Relaxed structures from a DFT study of As on C's site next to O on C's site in C (Fd-3m)

They can include metastable forms and reference structures, such as a clean host or a free molecule. Learned potentials proposed many of the starting structures, and made any amorphous part.

A periodic cell (AsC254O, charge +2, net moment 1 μB), relaxed in DD-r2SCAN (17.3% exact exchange):
256
Lattice="-7.0913 7.0913 7.0913 7.0913 -7.0913 7.0913 7.0913 7.0913 -7.0913" pbc="T T T"
C 7.907 6.067 -4.384
C 6.16 7.982 -4.384
C 5.312 5.31 -3.546
C 8.861 5.283 -3.528
C 5.289 8.866 -3.513
C 4.43 4.43 -2.659
C 6.205 6.192 -2.656
C 7.972 4.41 -2.645
C 4.418 7.976 -2.646
C 7.09 1.769 -1.77
C 5.325 3.547 -1.775
C 8.864 3.536 -1.767
C 3.548 5.325 -1.777
C 7.094 5.313 -1.768
C 5.319 7.093 -1.772
C 3.538 8.858 -1.767
C 6.204 0.886 -0.882
C 9.746 0.886 -0.885
C 4.446 2.667 -0.89
C 7.977 2.655 -0.883
C 11.519 2.66 -0.887
C 2.666 4.448 -0.89
C 6.208 4.433 -0.885
C 9.748 4.433 -0.888
C 4.436 6.207 -0.887
C 2.656 7.974 -0.885
C 4.432 9.742 -0.885
C 2.662 11.488 -0.911
C 1.933 1.891 -0.105
C 3.544 0.001 0.008
C 7.09 0.002 0.005
C 5.321 1.776 0.001
C 8.862 1.771 0.002
C 12.399 1.768 0.003
C 7.094 3.545 0
C 10.633 3.547 0
C 0.004 3.558 0.005
C 3.58 3.585 -0.004
C 1.775 5.327 -0.002
C 5.329 5.33 -0.001
C -0.001 7.09 0.001
C 3.547 7.092 -0.001
C 1.77 8.855 0
C 5.32 8.861 0.001
C 3.547 10.619 -0.004
C 1.768 12.348 -0.038
C 6.204 -0.886 0.889
C 9.745 -0.886 0.89
As 0.894 0.894 0.895
C 4.435 0.891 0.9
C 7.976 0.886 0.888
C 11.513 0.885 0.888
C 2.719 2.723 0.884
C 6.209 2.663 0.888
C 9.747 2.66 0.886
C 0.888 4.446 0.889
C 7.979 4.433 0.885
C 4.452 4.455 0.886
C 2.661 6.209 0.886
C 6.211 6.211 0.885
C 0.885 7.973 0.887
C 4.433 7.976 0.886
C 2.659 9.737 0.885
C 0.878 11.485 0.879
O 1.742 -0.351 1.744
C 7.089 -1.773 1.775
C 5.319 0.002 1.775
C 8.861 0 1.774
C 12.392 -0.004 1.775
C 3.581 1.821 1.784
C 7.092 1.772 1.772
C 10.63 1.773 1.775
C 8.863 3.545 1.771
C 1.776 3.572 1.778
C 5.338 3.566 1.772
C -0.004 5.327 1.776
C 3.55 5.329 1.772
C 7.097 5.323 1.771
C 1.771 7.092 1.773
C 5.32 7.093 1.771
C -0.002 8.855 1.772
C 3.546 8.858 1.773
C 1.77 10.615 1.772
C -0.039 12.348 1.769
C -0.106 1.891 1.935
C 6.202 -2.659 2.658
C 4.425 -0.877 2.654
C 7.975 -0.885 2.658
C 11.514 -0.892 2.663
C 6.207 0.888 2.661
C 9.746 0.884 2.659
C 0.883 2.723 2.72
C 4.466 2.697 2.667
C 7.978 2.655 2.655
C 11.511 2.661 2.665
C -0.892 4.448 2.668
C 2.664 4.448 2.666
C 6.215 4.44 2.656
C 9.748 4.431 2.656
C 0.885 6.209 2.662
C 4.432 6.209 2.657
C -0.886 7.974 2.657
C 2.656 7.975 2.658
C 0.883 9.737 2.661
C 4.432 9.745 2.659
C -0.912 11.488 2.663
C 2.657 11.5 2.658
C 2.811 1.092 2.813
C 7.09 -3.544 3.544
C 5.313 -1.771 3.545
C 8.862 -1.769 3.541
C 0.007 0.001 3.546
C 7.09 -0.001 3.545
C 10.631 -0.001 3.548
C 5.329 1.78 3.55
C 8.862 1.768 3.542
C 7.094 3.539 3.537
C 10.63 3.545 3.547
C -1.778 5.325 3.55
C 5.319 5.32 3.54
C 8.863 5.314 3.539
C -0.003 7.092 3.548
C 3.54 7.092 3.541
C 7.09 7.089 3.539
C -1.769 8.858 3.539
C 1.771 8.858 3.548
C 5.317 8.861 3.544
C -0.005 10.619 3.549
C 3.547 10.627 3.548
C 3.552 0.026 3.553
C 1.782 1.82 3.583
C -0.005 3.585 3.582
C 3.553 3.565 3.554
C 1.77 5.329 3.552
C 4.429 -2.659 4.43
C 7.976 -2.65 4.423
C 2.652 -0.877 4.427
C 6.202 -0.885 4.432
C 9.748 -0.885 4.431
C 0.898 0.891 4.436
C 7.976 0.883 4.431
C 9.747 2.649 4.427
C -0.892 2.667 4.447
C 6.21 2.658 4.432
C -2.66 4.43 4.432
C 4.434 4.44 4.436
C 7.977 4.414 4.415
C -0.889 6.207 4.438
C 2.656 6.209 4.434
C 6.201 6.2 4.419
C -2.647 7.976 4.419
C 0.884 7.976 4.435
C 4.42 7.976 4.421
C -0.887 9.742 4.433
C 2.657 9.745 4.434
C 4.45 0.893 4.452
C 2.665 2.697 4.468
C 0.884 4.455 4.454
C 5.317 -3.546 5.319
C 8.871 -3.524 5.299
C 3.543 -1.771 5.314
C 7.09 -1.771 5.317
C 1.774 0.002 5.321
C 5.324 0.001 5.326
C 8.862 -0.001 5.318
C -0.001 1.776 5.323
C 3.548 1.78 5.331
C 7.091 1.767 5.317
C -1.777 3.547 5.326
C 5.315 3.539 5.316
C 8.861 3.525 5.305
C 1.771 3.566 5.34
C -3.548 5.31 5.314
C -0.002 5.33 5.331
C 3.538 5.32 5.32
C 7.085 5.285 5.287
C -1.773 7.093 5.321
C 1.77 7.093 5.322
C 5.293 7.085 5.294
C -3.515 8.866 5.291
C 3.542 8.861 5.318
C 7.986 -4.4 6.177
C 6.202 -2.656 6.204
C 0.887 -0.886 6.206
C 4.43 -0.885 6.204
C 7.976 -0.884 6.204
C -0.884 0.886 6.206
C 2.659 0.888 6.208
C 6.207 0.883 6.208
C 7.976 2.646 6.2
C 0.887 2.663 6.211
C 4.431 2.658 6.211
C -0.886 4.433 6.21
C 2.654 4.44 6.217
C 6.197 4.415 6.199
C -2.658 6.192 6.206
C 0.884 6.211 6.213
C 4.417 6.2 6.202
C 7.97 6.152 6.155
C -4.385 7.982 6.161
C 6.166 7.965 6.167
C 6.975 6.954 6.977
C 1.773 -1.773 7.091
C 5.315 -1.771 7.092
C 0.003 0.002 7.091
C 3.544 -0.001 7.092
C 1.77 1.772 7.094
C 5.316 1.767 7.093
C -0.001 3.545 7.095
C 3.535 3.539 7.096
C 7.082 3.524 7.084
C -1.77 5.313 7.095
C 1.769 5.323 7.099
C 5.285 5.285 7.087
C 3.538 7.089 7.092
C -4.385 6.067 7.909
C 6.176 -4.4 7.988
C 4.421 -2.65 7.978
C 2.657 -0.885 7.977
C 6.202 -0.884 7.978
C 0.887 0.886 7.978
C 4.429 0.883 7.978
C 6.199 2.646 7.977
C -0.884 2.655 7.978
C 2.653 2.655 7.979
C -2.647 4.41 7.974
C 0.884 4.433 7.981
C 4.413 4.414 7.979
C 6.154 6.152 7.972
C 5.297 -3.524 8.873
C 3.54 -1.769 8.864
C 1.772 0 8.862
C 5.316 -0.001 8.864
C 0 1.771 8.864
C 3.541 1.768 8.863
C -1.768 3.536 8.865
C 1.769 3.545 8.865
C 5.303 3.525 8.862
C -3.53 5.283 8.863
C 3.538 5.314 8.864
C 0.889 -0.886 9.747
C 4.429 -0.885 9.749
C -0.886 0.886 9.748
C 2.657 0.884 9.748
C 4.426 2.649 9.749
C 0.884 2.66 9.749
C 2.655 4.431 9.75
C 3.546 -0.001 10.632
C 1.773 1.773 10.632
C 3.545 3.545 10.632
C 2.661 -0.892 11.516
C 0.886 0.885 11.514
C -0.889 2.66 11.521
C 2.663 2.661 11.513
C 1.773 -0.004 12.393
C 0.002 1.768 12.401

A periodic cell (AsC254O, charge +1), relaxed in DD-r2SCAN (17.3% exact exchange):
256
Lattice="-7.0913 7.0913 7.0913 7.0913 -7.0913 7.0913 7.0913 7.0913 -7.0913" pbc="T T T"
C 5.315 7.088 -5.313
C 7.916 5.99 -4.389
C 4.43 6.2 -4.429
C 6.173 7.99 -4.392
C 8.853 5.24 -3.509
C 5.314 5.305 -3.548
C 5.297 8.866 -3.516
C 4.431 4.43 -2.659
C 6.215 6.19 -2.665
C 7.972 4.387 -2.633
C 4.423 7.975 -2.65
C 7.088 1.765 -1.765
C 10.642 1.765 -1.764
C 5.325 3.546 -1.775
C 8.864 3.522 -1.758
C 3.549 5.33 -1.781
C 7.096 5.308 -1.769
C 5.326 7.091 -1.778
C 3.541 8.853 -1.772
C 6.2 0.885 -0.877
C 9.752 0.884 -0.878
C 7.978 2.648 -0.876
C 4.445 2.672 -0.89
C 6.209 4.433 -0.884
C 9.748 4.43 -0.89
C 2.668 4.459 -0.897
C 4.441 6.209 -0.891
C 2.657 7.971 -0.888
C 4.435 9.735 -0.887
C 2.662 11.465 -0.923
C 1.923 1.911 -0.102
C 1.778 12.306 -0.058
C 3.528 -0.004 0.025
C 7.087 0.002 0.008
C 10.638 -0.002 0.007
C 5.316 1.778 0.003
C 8.864 1.768 0.008
C 7.094 3.544 0.002
C 0.005 3.561 0.007
C 3.585 3.607 -0.012
C 1.774 5.334 -0.005
C 5.334 5.335 -0.001
C 3.55 7.092 -0.003
C 1.769 8.848 -0.004
C 5.325 8.856 -0.001
C 3.552 10.604 -0.008
C 6.199 -0.886 0.89
C 9.749 -0.885 0.893
C 4.422 0.901 0.904
C 7.975 0.886 0.892
C 11.525 0.885 0.892
C 6.207 2.665 0.89
C 9.75 2.659 0.888
C 2.73 2.759 0.862
C 7.98 4.433 0.886
C 0.886 4.457 0.888
C 4.458 4.467 0.884
C 2.662 6.213 0.885
C 6.216 6.213 0.885
C 0.881 7.97 0.883
C 4.438 7.973 0.886
C 2.661 9.725 0.884
C 0.872 11.457 0.874
As 1.115 0.908 1.116
O 1.722 -0.623 1.724
C 7.087 -1.773 1.775
C 5.308 0.004 1.772
C 8.862 -0.001 1.774
C 7.089 1.773 1.773
C 10.636 1.773 1.775
C 3.58 1.867 1.777
C 8.864 3.545 1.772
C 1.775 3.593 1.776
C 5.339 3.575 1.774
C -0.006 5.334 1.775
C 3.554 5.337 1.774
C 7.1 5.325 1.773
C 1.772 7.092 1.773
C 5.326 7.093 1.774
C -0.006 8.848 1.771
C 3.55 8.851 1.775
C 1.77 10.596 1.772
C -0.06 12.306 1.78
C -0.104 1.911 1.924
C 4.405 -0.882 2.636
C 2.647 1.113 2.649
C 9.748 -2.66 2.659
C 7.973 -0.885 2.657
C 6.198 0.889 2.658
C 9.749 0.883 2.657
C 4.461 2.709 2.66
C 7.976 2.656 2.656
C 11.516 2.663 2.664
C 0.861 2.759 2.732
C 6.218 4.445 2.658
C 9.748 4.431 2.658
C -0.898 4.459 2.67
C 2.665 4.46 2.667
C 0.884 6.213 2.664
C 4.439 6.213 2.663
C -0.89 7.971 2.658
C 2.661 7.972 2.663
C 0.882 9.725 2.663
C 4.44 9.734 2.663
C -0.925 11.465 2.664
C 2.663 11.471 2.665
C 7.091 -3.544 3.547
C 5.302 -1.77 3.54
C 8.861 -1.768 3.54
C 0.024 -0.004 3.53
C 3.482 0.032 3.484
C 7.084 -0.001 3.541
C 10.635 -0.001 3.545
C 5.314 1.784 3.539
C 8.862 1.764 3.538
C 7.092 3.542 3.539
C 10.632 3.543 3.546
C 5.325 5.326 3.548
C 8.864 5.314 3.544
C -1.773 8.853 3.543
C 1.775 1.867 3.582
C -0.014 3.607 3.586
C 3.553 3.575 3.555
C -1.782 5.33 3.551
C 1.772 5.337 3.556
C -0.005 7.092 3.552
C 3.55 7.093 3.552
C 1.773 8.851 3.552
C -0.009 10.604 3.553
C 3.551 10.612 3.552
C 6.209 -4.434 4.439
C 4.427 -2.663 4.429
C 7.976 -2.648 4.423
C 2.635 -0.882 4.407
C 6.192 -0.885 4.424
C 9.749 -0.883 4.426
C 0.903 0.901 4.424
C 4.406 0.897 4.407
C 7.972 0.881 4.425
C 9.747 2.642 4.421
C -0.892 2.672 4.447
C 6.202 2.657 4.429
C -2.661 4.43 4.432
C 4.436 4.446 4.438
C 7.978 4.416 4.421
C -4.431 6.2 4.431
C -0.893 6.209 4.443
C 2.661 6.213 4.44
C 6.211 6.202 4.434
C -2.652 7.975 4.425
C 0.884 7.973 4.44
C 4.438 7.974 4.439
C -0.889 9.735 4.437
C 2.662 9.734 4.441
C 2.659 2.709 4.463
C 0.882 4.467 4.459
C 7.105 -5.321 5.328
C 5.32 -3.547 5.322
C 8.869 -3.519 5.301
C 3.538 -1.77 5.304
C 7.085 -1.768 5.313
C 1.77 0.004 5.309
C 5.299 0.001 5.301
C 8.86 -0.001 5.313
C 0.002 1.778 5.317
C 3.537 1.784 5.316
C 7.084 1.763 5.31
C -1.777 3.547 5.327
C 5.315 3.542 5.317
C 8.862 3.512 5.297
C 1.772 3.575 5.341
C -3.55 5.305 5.315
C -0.003 5.335 5.336
C 3.547 5.326 5.327
C 7.094 5.295 5.306
C -5.315 7.088 5.317
C -1.78 7.091 5.328
C 1.773 7.093 5.328
C 5.323 7.088 5.324
C -3.518 8.866 5.298
C 6.216 -6.215 6.217
C 4.437 -4.434 6.211
C 7.993 -4.397 6.188
C 6.203 -2.654 6.204
C 0.888 -0.886 6.201
C 4.422 -0.885 6.193
C 7.972 -0.882 6.199
C -0.879 0.885 6.202
C 2.657 0.889 6.199
C 6.192 0.882 6.194
C 7.972 2.636 6.194
C 0.888 2.665 6.209
C 4.427 2.657 6.204
C -0.886 4.433 6.211
C 2.657 4.445 6.219
C 6.202 4.416 6.203
C -2.667 6.19 6.217
C 0.884 6.213 6.218
C 4.433 6.202 6.213
C 7.985 6.161 6.188
C -4.394 7.99 6.175
C 5.327 -5.321 7.106
C 3.546 -3.544 7.092
C 1.773 -1.773 7.088
C 5.311 -1.768 7.087
C 0.007 0.002 7.089
C 3.539 -0.001 7.085
C 7.082 -0.001 7.084
C 1.771 1.773 7.09
C 5.308 1.763 7.086
C 0.001 3.544 7.096
C 3.538 3.542 7.094
C 7.08 3.51 7.081
C -1.771 5.308 7.098
C 1.771 5.325 7.102
C 5.304 5.295 7.096
C 7.068 7 7.069
C -4.391 5.99 7.918
C 6.186 -4.397 7.995
C 4.421 -2.648 7.978
C 2.655 -0.885 7.975
C 6.197 -0.882 7.974
C 0.89 0.886 7.977
C 4.424 0.881 7.974
C -0.877 2.648 7.979
C 6.193 2.636 7.974
C 2.654 2.656 7.978
C -2.635 4.387 7.974
C 0.884 4.433 7.982
C 4.42 4.416 7.98
C 6.186 6.161 7.987
C 5.3 -3.519 8.871
C 3.538 -1.768 8.863
C 1.773 -0.001 8.863
C 5.311 -0.001 8.862
C 0.006 1.768 8.865
C 3.536 1.764 8.863
C -1.76 3.522 8.865
C 1.77 3.545 8.865
C 5.295 3.512 8.864
C -3.511 5.24 8.855
C 3.542 5.314 8.865
C 4.42 2.642 9.749
C -0.892 4.43 9.749
C 0.891 -0.885 9.751
C 4.425 -0.883 9.751
C -0.88 0.884 9.754
C 2.655 0.883 9.75
C 0.886 2.659 9.752
C 0.005 -0.002 10.64
C 3.543 -0.001 10.636
C -1.765 1.765 10.644
C 1.774 1.773 10.637
C 3.544 3.543 10.633
C 0.891 0.885 11.526
C 2.662 2.663 11.518

A periodic cell (AsC254O, charge +2, net moment 1 μB), relaxed in r2SCAN:
256
Lattice="-7.1195 7.1195 7.1195 7.1195 -7.1195 7.1195 7.1195 7.1195 -7.1195" pbc="T T T"
C 7.932 6.087 -4.395
C 6.184 8.014 -4.401
C 5.333 5.331 -3.56
C 8.894 5.303 -3.541
C 5.31 8.901 -3.527
C 4.447 4.448 -2.669
C 8.003 4.426 -2.654
C 6.228 6.216 -2.665
C 4.435 8.007 -2.656
C 7.118 1.776 -1.777
C 8.899 3.549 -1.773
C 5.346 3.561 -1.782
C 3.562 5.346 -1.784
C 7.121 5.334 -1.775
C 5.34 7.121 -1.778
C 3.552 8.893 -1.774
C 6.229 0.889 -0.886
C 9.785 0.89 -0.888
C 4.464 2.677 -0.894
C 8.008 2.665 -0.886
C 11.565 2.671 -0.891
C 2.677 4.466 -0.894
C 6.232 4.45 -0.888
C 9.787 4.45 -0.892
C 4.453 6.232 -0.891
C 2.666 8.006 -0.888
C 4.449 9.781 -0.889
C 2.673 11.533 -0.915
C 1.941 1.899 -0.106
C 3.559 0.001 0.007
C 7.118 0.002 0.004
C 5.342 1.783 0.001
C 8.897 1.778 0.002
C 12.448 1.775 0.003
C 0.003 3.572 0.005
C 3.594 3.599 -0.004
C 7.122 3.559 0
C 10.676 3.561 0
C 1.782 5.348 -0.002
C 5.35 5.351 0
C -0.001 7.118 0.001
C 3.561 7.12 -0.001
C 1.777 8.89 -0.001
C 5.341 8.896 0
C 3.562 10.661 -0.004
C 1.776 12.398 -0.038
C 6.229 -0.89 0.892
C 9.784 -0.889 0.894
As 0.9 0.899 0.901
C 4.452 0.894 0.903
C 8.008 0.89 0.892
C 11.558 0.888 0.892
C 2.729 2.734 0.887
C 6.234 2.673 0.892
C 9.786 2.67 0.889
C 0.891 4.464 0.893
C 4.47 4.473 0.889
C 8.011 4.45 0.889
C 2.671 6.234 0.89
C 6.236 6.235 0.889
C 0.888 8.005 0.89
C 4.451 8.007 0.889
C 2.67 9.776 0.888
C 0.882 11.531 0.883
C 7.117 -1.78 1.782
O 1.761 -0.348 1.762
C 5.34 0.002 1.782
C 8.896 0 1.781
C 12.441 -0.004 1.782
C 3.594 1.826 1.791
C 7.12 1.779 1.779
C 10.672 1.781 1.782
C 1.783 3.587 1.785
C 5.359 3.58 1.779
C 8.898 3.559 1.778
C -0.004 5.348 1.783
C 7.125 5.344 1.778
C 3.564 5.35 1.779
C 1.778 7.12 1.78
C 5.341 7.121 1.778
C -0.002 8.89 1.779
C 3.56 8.893 1.78
C 1.777 10.657 1.779
C -0.039 12.398 1.777
C -0.108 1.899 1.942
C 6.226 -2.669 2.669
C 4.443 -0.88 2.663
C 8.007 -0.889 2.669
C 11.56 -0.896 2.674
C 6.232 0.892 2.672
C 9.785 0.888 2.669
C 0.885 2.734 2.731
C 4.484 2.708 2.678
C 8.009 2.666 2.665
C 11.557 2.672 2.676
C 9.787 4.449 2.667
C -0.896 4.466 2.679
C 2.675 4.466 2.677
C 6.24 4.457 2.667
C 0.888 6.234 2.673
C 4.45 6.234 2.668
C -0.89 8.006 2.668
C 2.667 8.007 2.668
C 0.886 9.776 2.671
C 4.45 9.784 2.669
C -0.917 11.533 2.674
C 2.667 11.546 2.668
C 2.823 1.097 2.824
C 7.118 -3.558 3.558
C 5.333 -1.778 3.559
C 8.897 -1.776 3.555
C 0.005 0.001 3.561
C 3.564 0.027 3.566
C 7.118 -0.001 3.559
C 10.673 -0.001 3.562
C 1.79 1.826 3.596
C 5.351 1.787 3.564
C 8.897 1.775 3.556
C -0.005 3.599 3.596
C 3.567 3.58 3.569
C 7.122 3.554 3.551
C 10.672 3.559 3.561
C -1.785 5.346 3.564
C 5.34 5.342 3.554
C 8.898 5.335 3.553
C 1.778 5.35 3.566
C -0.002 7.12 3.562
C 3.554 7.12 3.555
C 7.118 7.117 3.553
C -1.776 8.893 3.554
C 1.778 8.893 3.562
C 5.338 8.896 3.558
C -0.006 10.661 3.563
C 3.56 10.67 3.562
C 4.446 -2.669 4.448
C 8.008 -2.66 4.44
C 2.662 -0.88 4.445
C 6.227 -0.888 4.449
C 9.786 -0.889 4.448
C 8.008 0.887 4.448
C 6.234 2.668 4.45
C 9.786 2.659 4.445
C -2.671 4.448 4.449
C 8.009 4.432 4.432
C 6.225 6.224 4.437
C -2.658 8.007 4.437
C 4.438 8.008 4.439
C 0.901 0.894 4.454
C 4.468 0.897 4.469
C -0.896 2.677 4.465
C 2.676 2.708 4.486
C 0.888 4.473 4.472
C 4.452 4.458 4.453
C -0.892 6.232 4.455
C 2.666 6.234 4.452
C 0.888 8.007 4.453
C -0.891 9.781 4.451
C 2.667 9.784 4.452
C 5.338 -3.56 5.34
C 8.906 -3.538 5.319
C 3.557 -1.778 5.335
C 7.118 -1.778 5.337
C 1.78 0.002 5.342
C 5.345 0.001 5.347
C 8.897 -0.001 5.339
C -0.001 1.783 5.344
C 7.119 1.774 5.339
C 8.896 3.539 5.326
C -1.784 3.561 5.347
C 5.336 3.554 5.338
C -3.562 5.331 5.334
C 3.553 5.342 5.342
C 7.114 5.307 5.308
C -1.78 7.121 5.342
C 1.777 7.121 5.343
C 5.314 7.113 5.316
C -3.529 8.901 5.312
C 3.556 8.896 5.34
C 3.562 1.787 5.352
C 1.778 3.58 5.361
C -0.002 5.351 5.352
C 8.018 -4.416 6.201
C 6.227 -2.666 6.228
C 0.891 -0.89 6.231
C 4.447 -0.888 6.228
C 8.007 -0.888 6.228
C -0.887 0.889 6.231
C 2.67 0.892 6.233
C 6.231 0.887 6.233
C 0.89 2.673 6.236
C 4.448 2.668 6.236
C 8.008 2.656 6.225
C 6.222 4.432 6.223
C -0.889 4.45 6.234
C 2.665 4.457 6.241
C -2.667 6.216 6.229
C 0.887 6.235 6.237
C 4.435 6.224 6.227
C 8.002 6.177 6.18
C -4.403 8.014 6.185
C 6.191 7.996 6.193
C 7.005 6.982 7.006
C 1.78 -1.78 7.119
C 5.336 -1.778 7.12
C 0.003 0.002 7.12
C 3.558 -0.001 7.12
C 1.777 1.779 7.122
C 5.337 1.774 7.121
C 7.111 3.538 7.112
C -0.001 3.559 7.124
C 3.549 3.554 7.124
C -1.776 5.334 7.123
C 1.776 5.344 7.127
C 5.306 5.307 7.116
C 3.552 7.117 7.12
C -4.396 6.087 7.934
C 6.2 -4.416 8.019
C 4.439 -2.66 8.01
C 2.667 -0.889 8.008
C 6.227 -0.888 8.009
C 0.89 0.89 8.009
C 4.446 0.887 8.009
C -0.888 2.665 8.01
C 2.664 2.666 8.011
C 6.223 2.656 8.009
C -2.656 4.426 8.005
C 4.43 4.432 8.011
C 0.887 4.45 8.012
C 6.179 6.177 8.003
C 5.318 -3.538 8.908
C 3.554 -1.776 8.899
C 1.779 0 8.898
C 5.337 -0.001 8.899
C 0.001 1.778 8.899
C 3.555 1.775 8.898
C -1.775 3.549 8.9
C 5.324 3.539 8.898
C 1.776 3.559 8.9
C -3.543 5.303 8.896
C 3.552 5.335 8.9
C 0.892 -0.889 9.785
C 4.446 -0.889 9.788
C -0.89 0.89 9.787
C 2.668 0.888 9.786
C 0.888 2.67 9.788
C 4.443 2.659 9.787
C 2.665 4.449 9.788
C 3.56 -0.001 10.674
C 1.78 1.781 10.674
C 3.559 3.559 10.674
C 2.672 -0.896 11.561
C 0.89 0.888 11.56
C -0.892 2.671 11.566
C 2.674 2.672 11.559
C 1.78 -0.004 12.442
C 0.002 1.775 12.45
